Relaxed point defects in Be2Sn2As3P (C2)

Each is one defect in a periodic cell, named by the atoms that it adds and removes. Nearby atoms may have rearranged, and its site needn't be the most stable one. Unless it was free, the lattice is the bulk crystal's, which may come from another functional.

Ti in place of one Sn atom (As18Be12P6Sn11Ti), loosely relaxed in r2SCAN:
48
Lattice="3.7785 -8.3423 4.9836 3.7785 8.3423 4.9836 -4.9164 0 9.9768" pbc="T T T"
Be 0.572 -0.018 1.901
As 1.407 -1.442 3.457
As 1.316 4.069 3.506
As 3.77 7.192 4.985
Sn 1.895 -0.047 5.609
Sn 1.903 5.464 5.634
Sn 1.929 -5.637 5.66
As -0.12 1.426 6.401
Be 4.346 -2.787 6.878
Be -1.877 0.001 6.879
Be 4.38 2.773 6.885
P 2.536 -1.678 7.462
P 2.561 3.848 7.476
P 2.571 -7.213 7.552
Be 0.749 -2.791 8.074
Be 0.741 2.777 8.06
As -1.039 -1.429 8.443
As 5.201 1.345 8.463
As -1.05 4.137 8.452
Ti 3.164 -5.628 9.304
Sn 3.185 -0.068 9.315
Sn 3.181 5.482 9.315
As 1.412 -3.969 9.95
As 1.32 1.641 9.958
As 1.318 7.192 9.973
Sn -0.499 -5.642 10.61
Sn -0.533 -0.075 10.616
Sn -0.541 5.481 10.631
As 3.698 -1.42 11.488
As -2.542 1.337 11.486
As 3.688 4.124 11.488
Be 1.904 -2.773 11.865
Be 1.887 2.769 11.87
P 0.096 -7.275 12.468
P 0.094 -1.704 12.457
P 0.079 3.856 12.477
Be -1.706 -2.787 13.058
Be 4.528 0.003 13.066
Be -1.732 2.77 13.066
As 2.73 1.343 13.436
Sn 0.725 -5.639 14.305
Sn 0.724 -0.087 14.31
Sn 0.729 5.491 14.303
As -1.135 -3.919 14.956
As -1.133 1.637 14.961
As 1.23 -1.445 16.485
As 1.263 4.133 16.464
Be 2.064 -0.014 18.052

Ti in place of one Sn atom (As18Be12P6Sn11Ti, charge +2), loosely relaxed in r2SCAN:
48
Lattice="3.7785 -8.3423 4.9836 3.7785 8.3423 4.9836 -4.9164 0 9.9768" pbc="T T T"
Be 0.892 -0.176 1.8
As 1.382 -1.419 3.538
Ti 0.137 2.219 4.185
As 3.77 -3.877 4.993
As 3.693 1.656 5.023
As 3.777 7.227 5.005
Sn 1.822 -5.508 5.54
Sn 1.883 -0.08 5.73
Sn 1.924 5.493 5.67
As -0.128 1.419 6.492
Be 4.358 -2.748 6.877
Be -1.849 -0.039 6.924
Be 4.389 2.778 6.891
P 2.562 -1.726 7.526
P 2.569 3.869 7.476
P 2.077 -6.714 7.768
Be 0.818 -2.903 7.988
Be 0.754 2.805 8.066
As 5.174 1.329 8.448
As 5.171 -4.128 8.472
As -0.995 -1.519 8.477
As -1.068 4.14 8.458
As 1.698 -4.792 9.258
Sn 3.146 -0.041 9.343
Sn 3.083 5.556 9.273
As 1.294 1.695 9.976
As 1.26 7.265 9.986
Sn -0.449 -5.74 10.573
Sn -0.534 -0.066 10.597
Sn -0.561 5.51 10.645
As 3.587 4.202 11.41
As -2.447 -4.24 11.473
As 3.711 -1.383 11.495
As -2.548 1.429 11.506
Be 1.845 2.814 11.875
Be 1.98 -2.504 12.251
P 0.117 -7.3 12.485
P 0.042 -1.684 12.462
P 0.06 3.88 12.49
Be -1.704 -2.81 13.052
Be 4.358 0.05 13.128
Be -1.739 2.852 13.103
As 2.566 1.338 13.431
Sn 0.68 -5.614 14.291
Sn 0.741 5.476 14.332
Sn 0.622 -0.075 14.354
As 1.22 -1.415 16.494
Be 2.063 0.005 18.061

Ti in place of one Sn atom (As18Be12P6Sn11Ti, charge -2, atomic moments summing to 1.5 μB), loosely relaxed in r2SCAN:
48
Lattice="3.7785 -8.3423 4.9836 3.7785 8.3423 4.9836 -4.9164 0 9.9768" pbc="T T T"
Be 0.569 -0.02 1.903
As 1.355 4.063 3.447
As 1.42 -1.427 3.476
As 3.769 -3.927 4.98
As 3.765 1.646 4.969
As 3.779 7.205 4.988
Sn 1.903 5.439 5.571
Sn 1.939 -5.7 5.678
Sn 1.859 -0.036 5.669
As -0.133 1.418 6.458
Be 4.381 -2.798 6.886
Be -1.873 0.017 6.892
Be 4.34 2.775 6.872
P 2.573 -7.27 7.542
P 2.56 -1.716 7.472
P 2.534 3.846 7.478
Be 0.749 -2.78 8.099
Be 0.732 2.745 8.072
As -1.056 -1.43 8.431
As 5.181 1.351 8.433
As -1.051 4.135 8.444
Ti 3.159 -5.639 9.296
Sn 3.193 -0.09 9.314
Sn 3.192 5.478 9.308
As 1.393 -3.908 9.958
As 1.337 1.637 9.977
As 1.32 7.199 9.965
Sn -0.486 -5.573 10.605
Sn -0.538 -0.078 10.608
Sn -0.538 5.477 10.624
As 3.691 -1.45 11.486
As -2.536 1.348 11.493
As 3.713 4.131 11.488
Be 1.869 -2.768 11.858
Be 1.922 2.775 11.878
P 0.082 -7.26 12.454
P 0.083 -1.689 12.48
P 0.11 3.848 12.469
Be 4.54 -0.02 13.029
Be -1.721 -2.787 13.062
Be -1.716 2.798 13.054
As 2.753 1.348 13.442
Sn 0.726 -5.636 14.303
Sn 0.726 -0.049 14.319
Sn 0.725 5.487 14.314
As 1.241 -1.432 16.476
As 1.223 4.123 16.48
Be 2.064 -0.003 18.051

Ti in place of one Sn atom (As18Be12P6Sn11Ti, charge -1, atomic moments summing to 0.8 μB), loosely relaxed in r2SCAN:
48
Lattice="3.7785 -8.3423 4.9836 3.7785 8.3423 4.9836 -4.9164 0 9.9768" pbc="T T T"
Be 0.569 -0.005 1.912
As 1.415 -1.43 3.465
As 1.352 4.061 3.5
As 3.777 -3.928 4.981
As 3.776 1.63 4.98
As 3.781 7.206 4.997
Sn 1.876 -0.056 5.644
Sn 1.904 5.467 5.604
Sn 1.931 -5.67 5.666
As -0.106 1.421 6.426
Be 4.363 -2.811 6.895
Be -1.872 0.022 6.873
Be 4.359 2.773 6.876
P 2.557 -7.231 7.547
P 2.552 -1.705 7.47
P 2.549 3.856 7.473
Be 0.738 -2.781 8.084
Be 0.742 2.762 8.062
As -1.053 -1.419 8.428
As 5.19 1.348 8.448
As -1.05 4.134 8.441
Ti 3.166 -5.628 9.305
Sn 3.19 -0.084 9.318
Sn 3.193 5.483 9.31
As 1.38 -3.944 9.939
As 1.332 1.639 9.967
As 1.317 7.194 9.966
Sn -0.506 -5.609 10.605
Sn -0.535 -0.075 10.608
Sn -0.544 5.475 10.622
As 3.688 -1.438 11.487
As -2.535 1.347 11.493
As 3.7 4.13 11.481
Be 1.883 -2.779 11.847
Be 1.905 2.772 11.874
P 0.088 -7.263 12.458
P 0.088 -1.698 12.465
P 0.099 3.859 12.475
Be 4.527 -0.009 13.042
Be -1.715 -2.788 13.06
Be -1.713 2.784 13.069
As 2.733 1.341 13.443
Sn 0.732 -5.638 14.306
Sn 0.727 -0.077 14.319
Sn 0.733 5.495 14.311
As 1.235 -1.446 16.487
As 1.241 4.129 16.469
Be 2.065 -0.008 18.055

Ti in place of one Sn atom (As18Be12P6Sn11Ti, charge +1, atomic moments summing to 0.8 μB), loosely relaxed in r2SCAN:
48
Lattice="3.7785 -8.3423 4.9836 3.7785 8.3423 4.9836 -4.9164 0 9.9768" pbc="T T T"
Be 0.643 0.016 1.901
As 1.348 -1.337 3.545
Ti 0.36 2.053 4.052
As 3.732 -3.862 4.986
As 3.655 1.653 5.032
As 3.744 7.262 5.047
Sn 1.802 -5.529 5.523
Sn 1.905 5.482 5.643
Sn 1.862 -0.108 5.826
As -0.122 1.396 6.464
Be 4.388 -2.745 6.867
Be 4.378 2.801 6.878
Be -1.823 -0.048 6.954
P 2.56 3.884 7.481
P 2.6 -1.763 7.562
P 2.167 -6.849 7.665
Be 0.882 -3.003 8
Be 0.733 2.793 8.041
As 5.185 -4.121 8.442
As 5.157 1.332 8.421
As -0.956 -1.559 8.501
As -1.078 4.135 8.467
As 1.862 -4.925 9.16
Sn 3.079 5.579 9.278
Sn 3.141 -0.044 9.352
As 1.267 1.686 9.969
As 1.247 7.259 10.007
Sn -0.36 -5.708 10.572
Sn -0.569 -0.064 10.607
Sn -0.584 5.516 10.649
As 3.584 4.195 11.387
As -2.449 -4.234 11.482
As 3.701 -1.393 11.499
As -2.585 1.44 11.512
Be 1.847 2.819 11.87
Be 1.949 -2.506 12.264
P 0.114 -7.314 12.509
P 0.02 -1.643 12.498
P 0.072 3.91 12.506
Be -1.761 -2.759 13.055
Be 4.37 0.04 13.126
Be -1.732 2.868 13.095
As 2.588 1.37 13.436
Sn 0.653 -5.598 14.292
Sn 0.631 -0.01 14.357
Sn 0.732 5.512 14.368
As 1.211 -1.382 16.479
Be 2.057 0.009 18.071

Ti in place of one Sn atom (As18Be12P6Sn11Ti), relaxed in HSE06:
48
Lattice="3.7785 -8.3423 4.9836 3.7785 8.3423 4.9836 -4.9164 0 9.9768" pbc="T T T"
Be 0.574 -0.012 1.901
As 1.405 -1.44 3.457
As 3.772 7.19 4.987
Sn 1.888 -0.049 5.612
Sn 1.894 5.459 5.632
Sn 1.927 -5.64 5.662
As -0.127 1.442 6.391
Be 4.345 -2.789 6.879
Be -1.875 0.006 6.875
Be 4.38 2.777 6.881
P 2.536 -1.678 7.464
P 2.56 3.852 7.476
P 2.575 -7.208 7.559
Be 0.75 -2.792 8.077
Be 0.74 2.779 8.059
As -1.043 -1.432 8.437
As -1.051 4.136 8.449
As 5.082 -4.282 8.488
As 5.195 1.347 8.462
Ti 3.165 -5.629 9.298
Sn 3.191 -0.074 9.319
Sn 3.188 5.477 9.319
As 1.428 -3.975 9.95
As 1.324 1.641 9.958
As 1.319 7.191 9.972
Sn -0.497 -5.647 10.61
Sn -0.536 -0.078 10.609
Sn -0.547 5.476 10.626
As -2.511 -4.209 11.479
As 3.698 -1.42 11.493
As -2.539 1.339 11.487
As 3.69 4.125 11.489
Be 1.905 -2.773 11.864
Be 1.886 2.773 11.869
P 0.096 -7.273 12.47
P 0.093 -1.7 12.455
P 0.077 3.86 12.478
Be -1.708 -2.785 13.06
Be 4.528 0.008 13.068
Be -1.736 2.773 13.07
As 2.726 1.343 13.435
Sn 0.733 -5.641 14.307
Sn 0.729 -0.092 14.313
Sn 0.735 5.489 14.305
As -1.134 -3.922 14.956
As -1.133 1.634 14.96
As 1.231 -1.446 16.486
Be 2.061 -0.011 18.055

Ti in place of one Sn atom (As18Be12P6Sn11Ti, charge -1, atomic moments summing to 0.9 μB), relaxed in HSE06:
48
Lattice="3.7785 -8.3423 4.9836 3.7785 8.3423 4.9836 -4.9164 0 9.9768" pbc="T T T"
Be 0.567 0 1.907
As 1.408 -1.426 3.47
As 1.36 4.065 3.498
As 3.778 -3.929 4.986
As 3.774 1.631 4.982
As 3.783 7.201 4.995
Sn 1.878 -0.056 5.649
Sn 1.903 5.464 5.606
Sn 1.93 -5.668 5.661
As -0.101 1.424 6.431
Be 4.367 -2.809 6.901
Be -1.866 0.03 6.872
Be 4.357 2.778 6.877
P 2.547 -7.241 7.526
P 2.551 -1.704 7.472
P 2.546 3.861 7.474
Be 0.737 -2.782 8.095
Be 0.741 2.758 8.066
As -1.058 -1.419 8.427
As 5.184 1.349 8.448
As -1.052 4.13 8.443
Ti 3.17 -5.636 9.294
Sn 3.191 -0.087 9.319
Sn 3.191 5.48 9.315
As 1.383 -3.951 9.94
As 1.334 1.638 9.972
As 1.322 7.199 9.964
Sn -0.505 -5.612 10.609
Sn -0.54 -0.078 10.61
Sn -0.54 5.476 10.621
As 3.683 -1.446 11.486
As -2.535 1.351 11.496
As 3.707 4.129 11.483
Be 1.877 -2.787 11.844
Be 1.911 2.774 11.872
P 0.089 -7.258 12.459
P 0.087 -1.696 12.465
P 0.105 3.858 12.469
Be 4.523 -0.009 13.037
Be -1.72 -2.784 13.066
Be -1.713 2.795 13.071
As 2.732 1.344 13.444
Sn 0.732 -5.642 14.307
Sn 0.729 -0.079 14.314
Sn 0.734 5.491 14.306
As 1.236 -1.443 16.48
As 1.241 4.128 16.47
Be 2.064 -0.005 18.054

Ti in place of one Sn atom (As18Be12P6Sn11Ti, charge -2, atomic moments summing to 1.6 μB), relaxed in HSE06:
48
Lattice="3.7785 -8.3423 4.9836 3.7785 8.3423 4.9836 -4.9164 0 9.9768" pbc="T T T"
Be 0.567 -0.019 1.888
As 1.379 4.087 3.439
As 1.408 -1.42 3.482
As 3.774 -3.935 4.986
As 3.747 1.648 4.98
Sn 1.9 5.447 5.565
Sn 1.944 -5.702 5.675
Sn 1.848 -0.044 5.678
As -0.049 -4.215 6.503
As -0.13 1.401 6.481
Be 4.391 -2.794 6.89
Be -1.87 0.022 6.896
Be 4.335 2.78 6.878
P 2.566 -7.289 7.499
P 2.561 -1.714 7.47
P 2.526 3.861 7.469
Be 0.743 -2.777 8.117
Be 0.731 2.737 8.074
As -1.07 -1.429 8.434
As 5.175 1.352 8.442
As -1.058 4.13 8.443
Ti 3.17 -5.647 9.293
Sn 3.193 -0.099 9.318
Sn 3.191 5.473 9.311
As 1.379 -3.906 9.969
As 1.343 1.633 9.983
As 1.329 7.2 9.964
Sn -0.489 -5.575 10.61
Sn -0.539 -0.081 10.612
Sn -0.534 5.479 10.62
As 3.682 -1.464 11.484
As -2.533 1.352 11.497
Be 1.854 -2.773 11.853
Be 1.937 2.776 11.873
P 0.081 -7.249 12.453
P 0.079 -1.678 12.49
P 0.124 3.846 12.456
Be 4.542 -0.021 13.015
Be -1.729 -2.783 13.073
Be -1.712 2.819 13.059
As 2.756 1.355 13.447
Sn 0.727 -5.644 14.306
Sn 0.726 -0.035 14.314
Sn 0.729 5.47 14.308
As -1.125 7.19 14.959
As 1.242 -1.421 16.46
As 1.222 4.118 16.483
Be 2.063 0.002 18.049

Ti in place of one Sn atom (As18Be12P6Sn11Ti, charge +2), loosely relaxed in HSE06:
48
Lattice="3.7785 -8.3423 4.9836 3.7785 8.3423 4.9836 -4.9164 0 9.9768" pbc="T T T"
Be 0.915 -0.203 1.781
As 1.388 -1.437 3.533
Ti 0.081 2.259 4.209
As 3.775 -3.875 4.988
As 3.698 1.666 5.021
Sn 1.817 -5.494 5.53
Sn 1.891 -0.076 5.717
Sn 1.929 5.486 5.671
As -0.136 1.418 6.494
Be 4.357 -2.739 6.866
Be -1.838 -0.058 6.935
Be 4.404 2.78 6.889
P 2.561 -1.704 7.516
P 2.577 3.867 7.475
P 2.04 -6.693 7.769
Be 0.82 -2.9 7.983
Be 0.757 2.806 8.067
As 5.143 -4.126 8.474
As -0.976 -1.523 8.49
As 5.188 1.332 8.451
As -1.058 4.14 8.483
As 1.655 -4.822 9.217
Sn 3.157 -0.036 9.337
Sn 3.074 5.561 9.266
As 1.304 1.686 9.965
As 1.255 7.261 9.998
Sn -0.468 -5.777 10.585
Sn -0.521 -0.06 10.603
Sn -0.567 5.513 10.662
As 3.578 4.206 11.399
As -2.436 -4.241 11.472
As 3.741 -1.362 11.496
As -2.541 1.416 11.498
Be 1.84 2.812 11.865
Be 1.997 -2.486 12.278
P 0.131 -7.314 12.499
P 0.041 -1.667 12.474
P 0.054 3.881 12.491
Be -1.707 -2.808 13.054
Be 4.355 0.054 13.149
Be -1.756 2.846 13.104
As 2.558 1.334 13.421
Sn 0.682 -5.613 14.293
Sn 0.757 5.463 14.325
Sn 0.611 -0.063 14.354
As -1.125 7.198 14.965
As 1.216 -1.402 16.493
Be 2.069 0.001 18.065

Ti in place of one Sn atom (As18Be12P6Sn11Ti, charge +1, atomic moments summing to 0.9 μB), loosely relaxed in HSE06:
48
Lattice="3.7785 -8.3423 4.9836 3.7785 8.3423 4.9836 -4.9164 0 9.9768" pbc="T T T"
Be 0.929 -0.194 1.786
As 1.387 -1.398 3.561
Ti 0.222 2.134 4.116
As 3.761 -3.88 4.99
As 3.647 1.656 5.03
As 3.788 7.206 5.003
Sn 1.797 -5.502 5.557
Sn 1.914 5.473 5.635
Sn 1.864 -0.102 5.808
As -0.132 1.39 6.491
Be 4.389 -2.748 6.874
Be -1.831 -0.041 6.945
Be 4.386 2.78 6.884
P 2.584 -1.764 7.549
P 2.562 3.871 7.463
P 2.002 -6.655 7.792
Be 0.821 -2.956 8.028
Be 0.747 2.775 8.047
As 5.19 -4.119 8.437
As -0.981 -1.538 8.49
As 5.178 1.337 8.456
As -1.059 4.133 8.473
Sn 3.07 5.576 9.246
As 1.689 -4.79 9.268
Sn 3.159 -0.055 9.34
As 1.307 1.68 9.962
As 1.25 7.278 9.992
Sn -0.45 -5.733 10.553
Sn -0.529 -0.065 10.596
Sn -0.572 5.521 10.65
As 3.57 4.238 11.381
As -2.452 -4.251 11.479
As 3.741 -1.363 11.506
As -2.536 1.429 11.502
Be 1.856 2.821 11.85
Be 1.995 -2.495 12.267
P 0.113 -7.298 12.486
P 0.036 -1.672 12.476
P 0.079 3.885 12.476
Be -1.724 -2.803 13.058
Be 4.34 0.091 13.141
Be -1.732 2.878 13.094
As 2.526 1.345 13.426
Sn 0.677 -5.612 14.292
Sn 0.754 5.459 14.335
Sn 0.588 -0.045 14.352
As 1.216 -1.384 16.482
Be 2.069 0.012 18.071
